Relaxed crystal structures

TlTaSe2 (P-6m2), relaxed in r2SCAN:
{"group": "P-6m2", "cell": {"a": 3.47, "c": 9.083}, "sites": [["Tl", "1e", "2/3", "1/3", 0], ["Ta", "1d", "1/3", "2/3", 0.5], ["Se", "2g", 0, 0, 0.3176]]}

TlTaSe2 (P-6m2), relaxed in r2SCAN:
{"group": "P-6m2", "cell": {"a": 3.496, "c": 8.76}, "sites": [["Tl", "1c", "1/3", "2/3", 0], ["Ta", "1d", "1/3", "2/3", 0.5], ["Se", "2g", 0, 0, 0.3116]]}

SnTaSe2 (P-6m2), relaxed in PBE:
{"group": "P-6m2", "cell": {"a": 3.451, "c": 9.326}, "sites": [["Sn", "1a", 0, 0, 0], ["Ta", "1d", "1/3", "2/3", 0.5], ["Se", "2g", 0, 0, 0.3208]]}

SnTaSeS (P3m1), relaxed in r2SCAN:
{"group": "P3m1", "cell": {"a": 3.383, "c": 9.007}, "sites": [["Sn", "1a", 0, 0, 0], ["Ta", "1b", "1/3", "2/3", 0.4759], ["S", "1a", 0, 0, 0.307], ["Se", "1a", 0, 0, 0.6631]]}

PbTaSeS (P3m1), relaxed in r2SCAN:
{"group": "P3m1", "cell": {"a": 3.415, "c": 9.181}, "sites": [["Pb", "1a", 0, 0, 0], ["Ta", "1b", "1/3", "2/3", 0.4793], ["S", "1a", 0, 0, 0.3152], ["Se", "1a", 0, 0, 0.6617]]}

InTaSeS (P3m1), relaxed in r2SCAN:
{"group": "P3m1", "cell": {"a": 3.373, "c": 9.096}, "sites": [["In", "1a", 0, 0, 0], ["Ta", "1b", "1/3", "2/3", 0.4768], ["S", "1a", 0, 0, 0.3093], ["Se", "1a", 0, 0, 0.6626]]}

BiTaSe2 (P-6m2), relaxed in r2SCAN:
{"group": "P-6m2", "cell": {"a": 3.487, "c": 9.219}, "sites": [["Bi", "1a", 0, 0, 0], ["Ta", "1d", "1/3", "2/3", 0.5], ["Se", "2g", 0, 0, 0.3228]]}

TaWSe (P4/nmm), relaxed in r2SCAN:
{"group": "P4/nmm", "origin": 2, "cell": {"a": 3.314, "c": 10.334}, "sites": [["W", "2c", 0.25, 0.25, 0.0716], ["Ta", "2c", 0.25, 0.25, 0.7774], ["Se", "2c", 0.25, 0.25, 0.3464]]}
